Relaxed structures from a DFT study of the reaction O-Hf(NMe2)3* + H2O → O-Hf(NMe2)2(OH)* + HNMe2 (co-reactant's ligand exchange; following O-H* + Hf(NMe2)4 → O-Hf(NMe2)3* + HNMe2; the grafted Hf is bonded to two O and one OH of the surface) on hydroxylated monoclinic ZrO2(001), with 7.5 bridging OH per nm²

They can include metastable forms and reference structures, such as a clean host or a free molecule. Learned potentials proposed many of the starting structures, and made any amorphous part.

A slab (C6H33HfN3O72Zr32), relaxed in r2SCAN+rVV10 with the first 36 atoms held:
147
Lattice="10.2553 0 0 0 10.4642 0 0 0 30" pbc="T T F"
H 3.344 1.965 6.001
H 8.471 1.965 6.001
H 3.344 7.197 6
H 8.47 7.197 6.002
O 3.894 1.322 6.456
O 9.021 1.323 6.457
O 3.894 6.554 6.456
O 9.021 6.554 6.456
H 0.603 0.282 6.557
H 5.73 0.278 6.562
H 0.602 5.511 6.561
H 5.73 5.51 6.561
O 4.349 3.903 6.783
O 9.478 3.904 6.783
O 4.349 9.136 6.783
O 9.477 9.136 6.783
O 1.222 0.825 7.076
O 6.349 0.824 7.078
O 1.222 6.057 7.077
O 6.349 6.056 7.077
Zr 3.026 5.014 7.702
Zr 8.153 5.014 7.702
Zr 3.026 10.246 7.702
Zr 8.154 10.246 7.702
Zr 5.121 2.435 7.93
Zr 10.249 2.435 7.93
Zr 5.122 7.667 7.93
Zr 10.249 7.667 7.93
O 1.74 3.493 8.247
O 6.868 3.492 8.246
O 1.74 8.725 8.247
O 6.868 8.724 8.246
O 3.649 1.244 9.036
O 8.777 1.244 9.037
O 3.649 6.476 9.036
O 8.777 6.476 9.036
O 4.073 3.925 9.34
O 9.195 3.926 9.345
O 4.069 9.157 9.334
O 9.197 9.155 9.335
O 0.862 1.639 9.842
O 5.985 1.646 9.846
O 0.858 6.871 9.847
O 5.986 6.875 9.854
Zr 2.498 2.801 10.237
Zr 7.617 2.808 10.246
Zr 2.498 8.028 10.234
Zr 7.627 8.032 10.24
Zr 4.757 0.224 10.668
Zr 9.886 0.223 10.669
Zr 4.773 5.449 10.686
Zr 9.882 5.457 10.679
O 1.317 4.294 10.983
O 6.453 4.294 11.005
O 1.308 9.507 10.989
O 6.444 9.519 10.982
O 3.187 1.336 11.619
O 8.312 1.34 11.625
O 3.192 6.57 11.633
O 8.312 6.567 11.64
O 3.661 3.876 11.922
O 8.789 3.887 11.94
O 3.656 9.113 11.909
O 8.787 9.1 11.917
O 0.393 0.915 12.553
O 5.528 0.921 12.559
O 5.525 6.143 12.597
O 0.4 6.153 12.577
Zr 2.087 4.987 12.866
Zr 7.249 5.004 12.925
Zr 2.081 10.222 12.867
Zr 7.221 10.221 12.864
Zr 4.353 2.414 13.304
Zr 9.463 2.42 13.306
Zr 9.456 7.643 13.324
Zr 4.34 7.665 13.292
O 0.905 3.511 13.64
O 6.034 3.539 13.673
O 0.875 8.769 13.702
O 6.002 8.775 13.664
O 2.778 1.276 14.197
O 7.884 1.3 14.21
O 2.749 6.53 14.231
O 7.913 6.538 14.255
O 3.222 3.973 14.507
O 3.203 9.206 14.488
O 8.334 9.22 14.484
O 8.39 3.989 14.574
O 10.213 1.702 15.267
O 5.066 1.776 15.312
O 5.024 7.027 15.322
O 10.199 7.017 15.379
Zr 1.659 2.778 15.576
Zr 6.86 2.777 15.588
Zr 1.712 8.007 15.586
Zr 6.837 8.001 15.601
Zr 3.803 0.224 15.836
Zr 8.909 0.213 15.846
Zr 3.84 5.447 15.793
Zr 9.01 5.454 16.055
O 0.57 4.317 16.373
O 5.635 4.47 16.364
O 0.516 9.662 16.394
O 5.616 9.667 16.407
H 6.28 5.174 16.639
O 7.507 1.244 16.75
O 2.502 1.35 16.778
O 2.403 6.425 16.829
O 7.422 6.491 16.773
H 6.254 10.298 16.806
H 1.128 10.251 16.873
O 8.075 9.095 17.034
O 8.053 3.813 17.065
O 3.063 3.918 17.139
O 2.939 9.076 17.052
H 3.541 3.179 17.529
H 8.648 8.47 17.484
H 3.5 8.489 17.567
H 7.682 3.895 17.946
H 0.179 7.907 18.04
H 9.659 2.559 18.147
Hf 1.448 4.952 18.217
N 9.759 5.914 18.413
H 0.543 1.251 18.551
H 4.243 6.634 18.57
C 9.911 7.322 18.799
C 0.097 2.194 18.909
H 8.928 7.775 18.994
N 1.127 3.171 19.204
H 7.824 5.677 19.251
H 8.887 4.241 19.4
C 8.854 5.329 19.414
H 2.573 1.69 19.616
C 3.837 6.636 19.587
N 2.62 5.868 19.665
H 0.224 7.43 19.733
H 9.765 1.941 19.806
H 3.689 7.688 19.885
C 2.121 2.581 20.081
H 4.621 6.23 20.245
H 2.916 3.295 20.304
H 9.146 5.635 20.427
H 1.679 2.257 21.036
C 2.153 5.809 21.038
H 1.246 5.201 21.115
H 1.922 6.81 21.436
H 2.904 5.363 21.71

A slab (C6H35HfN3O73Zr32), relaxed in r2SCAN+rVV10 with the first 36 atoms held:
150
Lattice="10.2553 0 0 0 10.4642 0 0 0 30" pbc="T T F"
H 3.344 1.965 6.001
H 8.471 1.965 6.001
H 3.344 7.197 6
H 8.47 7.197 6.002
O 3.894 1.322 6.456
O 9.021 1.323 6.457
O 3.894 6.554 6.456
O 9.021 6.554 6.456
H 0.603 0.282 6.557
H 5.73 0.278 6.562
H 0.602 5.511 6.561
H 5.73 5.51 6.561
O 4.349 3.903 6.783
O 9.478 3.904 6.783
O 4.349 9.136 6.783
O 9.477 9.136 6.783
O 1.222 0.825 7.076
O 6.349 0.824 7.078
O 1.222 6.057 7.077
O 6.349 6.056 7.077
Zr 3.026 5.014 7.702
Zr 8.153 5.014 7.702
Zr 3.026 10.246 7.702
Zr 8.154 10.246 7.702
Zr 5.121 2.435 7.93
Zr 10.249 2.435 7.93
Zr 5.122 7.667 7.93
Zr 10.249 7.667 7.93
O 1.74 3.493 8.247
O 6.868 3.492 8.246
O 1.74 8.725 8.247
O 6.868 8.724 8.246
O 3.649 1.244 9.036
O 8.777 1.244 9.037
O 3.649 6.476 9.036
O 8.777 6.476 9.036
O 4.069 3.926 9.344
O 9.2 3.926 9.343
O 4.068 9.156 9.331
O 9.199 9.154 9.331
O 0.865 1.633 9.836
O 0.862 6.863 9.845
O 5.981 1.656 9.851
O 5.98 6.886 9.861
Zr 2.493 2.802 10.24
Zr 7.619 2.811 10.244
Zr 2.497 8.028 10.233
Zr 7.631 8.029 10.238
Zr 4.755 0.223 10.665
Zr 9.883 0.223 10.666
Zr 4.773 5.449 10.687
Zr 9.891 5.452 10.685
O 1.315 4.282 11.008
O 6.468 4.316 10.981
O 1.297 9.496 10.995
O 6.452 9.529 10.963
O 3.182 1.34 11.618
O 8.314 1.34 11.62
O 3.187 6.571 11.644
O 8.316 6.562 11.646
O 3.662 3.882 11.933
O 8.798 3.885 11.935
O 3.65 9.115 11.896
O 8.787 9.093 11.91
O 0.401 0.932 12.539
O 5.51 0.896 12.559
O 5.516 6.123 12.603
O 0.412 6.161 12.582
Zr 7.219 10.22 12.848
Zr 2.103 4.995 12.893
Zr 7.245 4.996 12.919
Zr 2.077 10.222 12.861
Zr 4.349 2.416 13.298
Zr 9.475 2.425 13.302
Zr 9.443 7.627 13.326
Zr 4.334 7.664 13.287
O 6.081 3.459 13.588
O 6.006 8.769 13.637
O 0.904 3.539 13.678
O 0.839 8.789 13.728
O 2.773 1.281 14.193
O 7.911 1.282 14.199
O 2.742 6.542 14.268
O 7.89 6.533 14.263
O 3.241 3.998 14.548
O 3.187 9.21 14.459
O 8.327 9.207 14.469
O 8.392 3.991 14.562
O 10.25 1.676 15.251
O 5.082 1.752 15.294
O 5.014 7.073 15.282
O 10.167 6.987 15.389
Zr 6.871 2.751 15.537
Zr 1.67 2.796 15.587
Zr 1.679 8.001 15.582
Zr 6.841 7.994 15.572
Zr 3.803 0.22 15.807
Zr 8.949 0.188 15.822
Zr 3.857 5.517 15.873
O 5.67 4.45 16.13
Zr 8.977 5.425 16.104
O 5.632 9.672 16.376
O 0.485 4.225 16.476
O 0.537 9.655 16.457
H 6.288 5.094 16.551
O 2.511 1.346 16.773
O 7.624 1.274 16.758
O 7.366 6.467 16.794
H 6.265 10.273 16.815
O 2.263 6.406 16.851
H 1.161 10.276 16.88
O 3.012 9.034 17.004
O 8.078 9.079 17.004
O 7.931 3.805 17.113
O 3.069 3.951 17.17
H 3.694 8.443 17.349
H 8.385 3.074 17.542
H 3.524 3.18 17.526
H 8.605 8.48 17.535
O 4.701 6.354 17.939
H 5.656 6.286 18.107
H 0.02 7.883 18.145
Hf 1.443 4.963 18.249
H 9.838 2.382 18.428
N 9.705 5.848 18.407
H 4.168 6.1 18.725
H 0.797 1.163 18.797
C 9.722 7.244 18.838
H 2.434 7.97 18.883
H 8.691 7.613 18.954
C 0.359 2.11 19.148
N 1.369 3.142 19.245
H 2.923 1.712 19.267
H 8.94 4.07 19.314
C 8.902 5.149 19.424
H 7.849 5.454 19.354
C 2.566 2.579 19.845
N 2.372 6.072 19.813
H 10.191 7.354 19.822
H 3.372 3.317 19.893
C 2.597 7.512 19.854
H 10.12 1.908 20.11
H 3.617 7.766 20.185
H 9.265 5.395 20.431
H 1.919 7.997 20.572
H 2.388 2.232 20.874
C 2.443 5.582 21.187
H 2.155 4.537 21.257
H 3.452 5.698 21.612
H 1.764 6.155 21.836

A slab (C6H35HfN3O73Zr32), relaxed in r2SCAN+rVV10 with the first 36 atoms held:
150
Lattice="10.2553 0 0 0 10.4642 0 0 0 30" pbc="T T F"
H 3.344 1.965 6.001
H 8.471 1.965 6.001
H 3.344 7.197 6
H 8.47 7.197 6.002
O 3.894 1.322 6.456
O 9.021 1.323 6.457
O 3.894 6.554 6.456
O 9.021 6.554 6.456
H 0.603 0.282 6.557
H 5.73 0.278 6.562
H 0.602 5.511 6.561
H 5.73 5.51 6.561
O 4.349 3.903 6.783
O 9.478 3.904 6.783
O 4.349 9.136 6.783
O 9.477 9.136 6.783
O 1.222 0.825 7.076
O 6.349 0.824 7.078
O 1.222 6.057 7.077
O 6.349 6.056 7.077
Zr 3.026 5.014 7.702
Zr 8.153 5.014 7.702
Zr 3.026 10.246 7.702
Zr 8.154 10.246 7.702
Zr 5.121 2.435 7.93
Zr 10.249 2.435 7.93
Zr 5.122 7.667 7.93
Zr 10.249 7.667 7.93
O 1.74 3.493 8.247
O 6.868 3.492 8.246
O 1.74 8.725 8.247
O 6.868 8.724 8.246
O 3.649 1.244 9.036
O 8.777 1.244 9.037
O 3.649 6.476 9.036
O 8.777 6.476 9.036
O 4.069 3.926 9.345
O 9.2 3.927 9.344
O 4.068 9.156 9.331
O 9.199 9.154 9.331
O 0.864 1.637 9.838
O 5.982 1.654 9.848
O 0.86 6.867 9.848
O 5.981 6.884 9.858
Zr 2.493 2.805 10.241
Zr 7.619 2.81 10.243
Zr 2.498 8.029 10.233
Zr 7.63 8.029 10.237
Zr 4.755 0.224 10.665
Zr 9.884 0.222 10.665
Zr 4.773 5.449 10.687
Zr 9.89 5.453 10.685
O 1.319 4.29 11.003
O 6.467 4.313 10.982
O 1.301 9.499 10.991
O 6.451 9.529 10.962
O 3.183 1.342 11.619
O 8.314 1.339 11.618
O 3.187 6.572 11.647
O 8.317 6.564 11.646
O 3.662 3.885 11.936
O 8.797 3.885 11.936
O 3.652 9.115 11.898
O 8.787 9.095 11.909
O 0.397 0.922 12.542
O 5.514 0.902 12.555
O 5.521 6.128 12.596
O 0.406 6.154 12.591
Zr 7.218 10.222 12.845
Zr 2.102 4.994 12.898
Zr 7.246 4.995 12.917
Zr 2.079 10.22 12.862
Zr 4.347 2.416 13.3
Zr 9.477 2.422 13.299
Zr 9.448 7.636 13.325
Zr 4.331 7.658 13.287
O 6.076 3.47 13.596
O 6.006 8.767 13.633
O 0.917 3.517 13.655
O 0.85 8.782 13.719
O 2.766 1.278 14.194
O 7.911 1.287 14.194
O 2.737 6.539 14.276
O 7.898 6.532 14.267
O 3.191 9.205 14.466
O 8.328 9.218 14.469
O 3.239 3.995 14.557
O 8.395 3.988 14.566
O 5.079 1.746 15.277
O 10.232 1.689 15.26
O 5.023 7.046 15.269
O 10.156 7.023 15.397
Zr 6.873 2.732 15.534
Zr 1.661 2.799 15.583
Zr 1.684 8.005 15.59
Zr 6.834 8.006 15.564
Zr 3.799 0.222 15.809
Zr 8.93 0.197 15.835
Zr 3.849 5.511 15.886
Zr 8.977 5.441 16.071
O 5.645 4.403 16.185
O 0.518 4.297 16.391
O 0.532 9.659 16.446
O 5.623 9.664 16.369
H 6.288 5.079 16.51
O 7.52 1.209 16.732
O 2.524 1.364 16.775
O 7.336 6.467 16.791
H 6.263 10.301 16.758
O 2.277 6.42 16.868
H 1.15 10.269 16.89
O 8.015 3.778 17.041
O 3.001 9.046 17.021
O 8.082 9.068 17.005
O 3.067 3.957 17.203
H 3.686 8.454 17.357
H 3.492 3.154 17.529
H 8.65 8.452 17.471
H 7.685 3.764 17.94
O 4.799 6.417 17.896
H 5.781 6.399 17.902
H 0.047 7.865 18.114
H 9.638 2.481 18.185
Hf 1.409 4.948 18.23
N 9.668 5.848 18.389
H 0.536 1.176 18.529
H 4.432 6.098 18.735
C 9.738 7.246 18.816
C 0.117 2.122 18.91
H 8.725 7.656 18.947
H 2.64 7.833 18.967
N 1.168 3.096 19.126
H 2.653 1.604 19.285
H 8.909 4.1 19.35
H 7.798 5.503 19.333
C 8.851 5.184 19.413
H 9.841 1.873 19.843
C 2.272 2.477 19.837
H 10.231 7.339 19.791
N 2.251 5.969 19.873
C 2.663 7.361 19.946
H 3.098 3.181 19.979
H 9.197 5.456 20.419
H 3.677 7.476 20.368
H 2 7.94 20.608
H 1.972 2.129 20.837
C 2.147 5.461 21.236
H 1.72 4.46 21.258
H 3.125 5.434 21.742
H 1.499 6.112 21.844

A slab (C6H35HfN3O73Zr32), relaxed in r2SCAN+rVV10 with the first 36 atoms held:
150
Lattice="10.2553 0 0 0 10.4642 0 0 0 30" pbc="T T F"
H 3.344 1.965 6.001
H 8.471 1.965 6.001
H 3.344 7.197 6
H 8.47 7.197 6.002
O 3.894 1.322 6.456
O 9.021 1.323 6.457
O 3.894 6.554 6.456
O 9.021 6.554 6.456
H 0.603 0.282 6.557
H 5.73 0.278 6.562
H 0.602 5.511 6.561
H 5.73 5.51 6.561
O 4.349 3.903 6.783
O 9.478 3.904 6.783
O 4.349 9.136 6.783
O 9.477 9.136 6.783
O 1.222 0.825 7.076
O 6.349 0.824 7.078
O 1.222 6.057 7.077
O 6.349 6.056 7.077
Zr 3.026 5.014 7.702
Zr 8.153 5.014 7.702
Zr 3.026 10.246 7.702
Zr 8.154 10.246 7.702
Zr 5.121 2.435 7.93
Zr 10.249 2.435 7.93
Zr 5.122 7.667 7.93
Zr 10.249 7.667 7.93
O 1.74 3.493 8.247
O 6.868 3.492 8.246
O 1.74 8.725 8.247
O 6.868 8.724 8.246
O 3.649 1.244 9.036
O 8.777 1.244 9.037
O 3.649 6.476 9.036
O 8.777 6.476 9.036
O 4.072 3.925 9.337
O 9.196 3.926 9.341
O 4.068 9.156 9.337
O 9.2 9.155 9.336
O 0.861 1.641 9.847
O 5.983 1.649 9.846
O 0.856 6.875 9.848
O 5.986 6.878 9.852
Zr 2.498 2.803 10.237
Zr 7.619 2.806 10.242
Zr 2.494 8.032 10.238
Zr 7.628 8.032 10.239
Zr 4.758 0.224 10.667
Zr 9.892 0.22 10.676
Zr 4.769 5.45 10.683
Zr 9.882 5.456 10.675
O 1.316 4.296 10.979
O 6.453 4.296 10.994
O 1.314 9.51 10.998
O 6.452 9.529 10.969
O 3.186 1.337 11.624
O 8.314 1.338 11.631
O 3.187 6.573 11.636
O 8.314 6.569 11.634
O 3.657 3.879 11.914
O 8.785 3.884 11.931
O 3.659 9.118 11.921
O 8.793 9.1 11.919
O 0.391 0.904 12.569
O 5.529 0.915 12.554
O 5.521 6.139 12.585
O 0.398 6.151 12.575
Zr 2.084 4.986 12.863
Zr 7.248 5.009 12.907
Zr 2.098 10.228 12.889
Zr 7.216 10.212 12.862
Zr 4.346 2.408 13.296
Zr 9.448 2.41 13.302
Zr 9.476 7.65 13.32
Zr 4.333 7.662 13.296
O 0.888 3.505 13.626
O 6.033 8.728 13.619
O 6.025 3.553 13.663
O 0.903 8.76 13.703
O 2.778 1.286 14.211
O 7.854 1.296 14.226
O 2.739 6.534 14.237
O 7.939 6.528 14.243
O 3.206 3.975 14.49
O 3.228 9.227 14.532
O 8.346 9.225 14.489
O 8.382 3.988 14.559
O 10.153 1.717 15.274
O 5.054 1.792 15.271
O 5.043 6.982 15.292
O 10.208 7.027 15.383
Zr 1.632 2.766 15.558
Zr 6.845 2.8 15.56
Zr 1.719 8.032 15.603
Zr 6.851 7.955 15.564
Zr 3.828 5.433 15.784
Zr 8.864 0.218 15.863
Zr 3.803 0.276 15.92
Zr 9.027 5.449 16.039
O 5.61 9.562 16.298
O 0.576 4.321 16.369
O 5.631 4.463 16.371
O 0.482 9.681 16.375
H 6.278 5.172 16.632
O 2.32 1.284 16.748
H 1.103 10.35 16.744
O 7.406 1.234 16.782
O 2.417 6.424 16.838
O 7.436 6.464 16.767
H 6.243 10.142 16.757
O 8.061 3.799 17.047
O 8.046 9.085 17.042
O 3.063 3.868 17.115
O 2.929 9.086 17.106
H 3.61 3.181 17.519
H 3.523 8.453 17.522
H 8.635 8.463 17.478
H 5.865 1.231 17.793
O 4.884 1.247 17.918
H 7.672 3.922 17.916
H 0.218 7.91 18.032
H 9.629 2.578 18.165
Hf 1.465 4.934 18.208
N 9.788 5.919 18.412
H 0.481 1.249 18.579
H 4.295 6.548 18.55
H 4.687 0.857 18.776
C 9.954 7.326 18.794
C 0.059 2.206 18.93
H 8.975 7.787 18.994
N 1.115 3.161 19.209
H 7.847 5.713 19.242
H 8.883 4.257 19.387
C 8.871 5.345 19.407
H 2.504 1.634 19.613
C 3.906 6.541 19.574
N 2.668 5.81 19.66
H 0.272 7.432 19.724
H 9.723 1.979 19.833
H 3.796 7.593 19.892
C 2.102 2.551 20.076
H 4.689 6.099 20.212
H 2.93 3.235 20.268
H 9.165 5.64 20.424
H 1.669 2.257 21.045
C 2.212 5.759 21.036
H 1.288 5.179 21.118
H 2.016 6.765 21.441
H 2.955 5.286 21.7

A slab (C4H28HfN2O73Zr32), relaxed in r2SCAN+rVV10 with the first 36 atoms held:
140
Lattice="10.2553 0 0 0 10.4642 0 0 0 30" pbc="T T F"
H 3.344 1.965 6.001
H 8.471 1.965 6.001
H 3.344 7.197 6
H 8.47 7.197 6.002
O 3.894 1.322 6.456
O 9.021 1.323 6.457
O 3.894 6.554 6.456
O 9.021 6.554 6.456
H 0.603 0.282 6.557
H 5.73 0.278 6.562
H 0.602 5.511 6.561
H 5.73 5.51 6.561
O 4.349 3.903 6.783
O 9.478 3.904 6.783
O 4.349 9.136 6.783
O 9.477 9.136 6.783
O 1.222 0.825 7.076
O 6.349 0.824 7.078
O 1.222 6.057 7.077
O 6.349 6.056 7.077
Zr 3.026 5.014 7.702
Zr 8.153 5.014 7.702
Zr 3.026 10.246 7.702
Zr 8.154 10.246 7.702
Zr 5.121 2.435 7.93
Zr 10.249 2.435 7.93
Zr 5.122 7.667 7.93
Zr 10.249 7.667 7.93
O 1.74 3.493 8.247
O 6.868 3.492 8.246
O 1.74 8.725 8.247
O 6.868 8.724 8.246
O 3.649 1.244 9.036
O 8.777 1.244 9.037
O 3.649 6.476 9.036
O 8.777 6.476 9.036
O 4.07 3.925 9.348
O 9.195 3.924 9.342
O 4.069 9.157 9.335
O 9.196 9.154 9.335
O 0.864 1.637 9.836
O 5.99 1.639 9.84
O 0.862 6.868 9.836
O 5.989 6.868 9.849
Zr 2.495 2.8 10.242
Zr 7.618 2.806 10.244
Zr 2.496 8.03 10.235
Zr 7.625 8.033 10.241
Zr 4.758 0.226 10.669
Zr 9.885 0.224 10.671
Zr 4.768 5.454 10.689
Zr 9.888 5.457 10.672
O 1.32 4.289 10.989
O 6.441 4.28 11.014
O 1.306 9.506 10.99
O 6.434 9.51 10.994
O 3.193 1.341 11.618
O 8.311 1.342 11.63
O 3.191 6.573 11.636
O 8.319 6.569 11.632
O 8.79 3.887 11.934
O 3.656 9.116 11.914
O 8.782 9.114 11.916
O 3.66 3.885 11.952
O 0.404 0.935 12.538
O 0.419 6.169 12.547
O 5.535 0.935 12.555
O 5.532 6.158 12.587
Zr 2.086 4.988 12.879
Zr 7.24 4.998 12.914
Zr 2.09 10.236 12.865
Zr 7.215 10.217 12.875
Zr 4.367 2.418 13.321
Zr 9.456 2.412 13.303
Zr 9.466 7.641 13.308
Zr 4.335 7.662 13.3
O 0.899 3.522 13.647
O 6.018 3.565 13.708
O 0.859 8.817 13.705
O 5.985 8.786 13.687
O 2.794 1.281 14.201
O 7.887 1.291 14.223
O 2.754 6.522 14.242
O 7.91 6.535 14.238
O 8.372 3.978 14.547
O 3.199 9.208 14.492
O 8.327 9.206 14.492
O 3.22 3.97 14.575
O 10.231 1.672 15.257
O 5.111 1.751 15.313
O 5.015 7.013 15.334
O 10.228 6.985 15.258
Zr 1.64 2.803 15.584
Zr 6.877 2.791 15.626
Zr 1.7 8.028 15.572
Zr 6.832 7.993 15.613
Zr 3.816 0.242 15.839
Zr 3.824 5.457 15.846
Zr 8.924 0.19 15.851
Zr 8.991 5.469 15.982
O 0.518 4.309 16.36
O 5.602 4.429 16.412
O 0.504 9.626 16.446
O 5.636 9.658 16.437
O 7.406 6.466 16.744
O 7.6 1.283 16.785
O 2.554 1.409 16.778
H 6.242 5.082 16.789
O 2.394 6.488 16.839
H 6.26 10.255 16.892
O 2.945 9.118 17.046
H 1.117 10.142 16.996
O 8.053 3.874 17.132
O 8.124 9.047 17.064
O 2.925 3.988 17.294
H 8.748 8.415 17.439
H 8.625 3.265 17.61
H 3.495 8.53 17.571
H 3.425 3.257 17.676
O 9.85 6.264 17.933
H 0.845 1.862 18.19
Hf 1.313 5.127 18.226
H 9.136 6.302 18.577
H 9.483 1.918 18.952
C 0.294 2.184 19.075
H 1.849 8.013 19.096
N 0.482 3.594 19.329
N 2.184 6.07 19.837
H 0.664 1.569 19.911
C 2.348 7.506 19.924
H 3.41 7.806 19.914
H 8.953 3.795 20.453
C 10.037 3.968 20.549
H 10.193 5.024 20.783
H 2.612 4.338 20.943
H 1.92 7.901 20.859
C 2.747 5.42 21.002
H 3.825 5.622 21.098
H 0.13 3.383 21.413
H 2.273 5.771 21.932

A slab (C4H28HfN2O73Zr32), relaxed in r2SCAN+rVV10 with the first 36 atoms held:
140
Lattice="10.2553 0 0 0 10.4642 0 0 0 30" pbc="T T F"
H 3.344 1.965 6.001
H 8.471 1.965 6.001
H 3.344 7.197 6
H 8.47 7.197 6.002
O 3.894 1.322 6.456
O 9.021 1.323 6.457
O 3.894 6.554 6.456
O 9.021 6.554 6.456
H 0.603 0.282 6.557
H 5.73 0.278 6.562
H 0.602 5.511 6.561
H 5.73 5.51 6.561
O 4.349 3.903 6.783
O 9.478 3.904 6.783
O 4.349 9.136 6.783
O 9.477 9.136 6.783
O 1.222 0.825 7.076
O 6.349 0.824 7.078
O 1.222 6.057 7.077
O 6.349 6.056 7.077
Zr 3.026 5.014 7.702
Zr 8.153 5.014 7.702
Zr 3.026 10.246 7.702
Zr 8.154 10.246 7.702
Zr 5.121 2.435 7.93
Zr 10.249 2.435 7.93
Zr 5.122 7.667 7.93
Zr 10.249 7.667 7.93
O 1.74 3.493 8.247
O 6.868 3.492 8.246
O 1.74 8.725 8.247
O 6.868 8.724 8.246
O 3.649 1.244 9.036
O 8.777 1.244 9.037
O 3.649 6.476 9.036
O 8.777 6.476 9.036
O 4.07 3.925 9.345
O 9.195 3.925 9.341
O 4.068 9.157 9.336
O 9.196 9.154 9.336
O 0.864 1.636 9.838
O 5.988 1.642 9.843
O 0.862 6.868 9.838
O 5.988 6.872 9.851
Zr 2.495 2.8 10.24
Zr 7.619 2.806 10.244
Zr 2.495 8.03 10.235
Zr 7.626 8.033 10.241
Zr 4.758 0.226 10.67
Zr 9.885 0.223 10.672
Zr 4.768 5.452 10.686
Zr 9.886 5.457 10.673
O 1.316 4.288 10.989
O 6.447 4.287 11.006
O 1.305 9.505 10.995
O 6.438 9.514 10.988
O 3.188 1.339 11.624
O 8.313 1.341 11.627
O 3.193 6.573 11.629
O 8.316 6.567 11.636
O 3.659 3.88 11.94
O 8.792 3.886 11.932
O 3.655 9.119 11.915
O 8.784 9.108 11.919
O 0.402 0.932 12.547
O 5.531 0.927 12.558
O 0.415 6.168 12.552
O 5.527 6.151 12.59
Zr 2.086 4.988 12.873
Zr 7.241 4.999 12.913
Zr 2.087 10.232 12.872
Zr 7.217 10.218 12.871
Zr 4.353 2.411 13.316
Zr 9.462 2.419 13.305
Zr 9.462 7.637 13.317
Zr 4.342 7.668 13.294
O 0.895 3.53 13.658
O 6.02 3.547 13.685
O 0.86 8.807 13.711
O 5.998 8.783 13.677
O 2.78 1.278 14.214
O 7.89 1.291 14.216
O 2.762 6.525 14.224
O 7.907 6.533 14.245
O 3.221 3.966 14.547
O 8.374 3.983 14.542
O 3.202 9.211 14.5
O 8.33 9.206 14.496
O 10.224 1.692 15.275
O 5.091 1.755 15.316
O 5.031 7.026 15.322
O 10.221 6.985 15.292
Zr 1.642 2.809 15.606
Zr 6.866 2.782 15.598
Zr 1.703 8.028 15.574
Zr 6.84 7.996 15.614
Zr 8.924 0.197 15.848
Zr 3.85 5.454 15.801
Zr 3.797 0.246 15.857
Zr 8.996 5.449 16.004
O 0.538 4.325 16.39
O 5.633 4.449 16.36
O 0.496 9.626 16.441
O 5.627 9.663 16.426
O 7.592 1.28 16.778
O 2.534 1.419 16.804
H 6.266 5.097 16.756
O 2.42 6.481 16.803
O 7.434 6.48 16.764
H 6.252 10.265 16.876
H 1.101 10.129 17.011
O 8.027 3.839 17.105
O 2.922 9.12 17.059
O 8.11 9.067 17.073
O 3 4.016 17.237
H 8.737 8.438 17.444
H 8.558 3.16 17.532
H 3.461 3.268 17.635
H 3.435 8.544 17.633
O 9.819 6.058 18.041
Hf 1.412 5.16 18.217
H 4.173 6.827 18.503
H 9.134 6.342 18.649
H 10.007 1.907 18.903
H 9.185 3.449 19.275
N 1.02 3.542 19.429
C 10.033 2.814 19.538
C 3.786 6.867 19.527
H 2.293 1.852 19.591
N 2.548 6.135 19.656
H 3.68 7.929 19.808
C 2.098 2.821 20.078
H 3.021 3.408 20.055
H 4.571 6.451 20.177
H 9.862 2.47 20.569
H 1.865 2.618 21.134
C 2.152 6.113 21.054
H 1.234 5.539 21.187
H 1.978 7.13 21.439
H 2.928 5.658 21.69
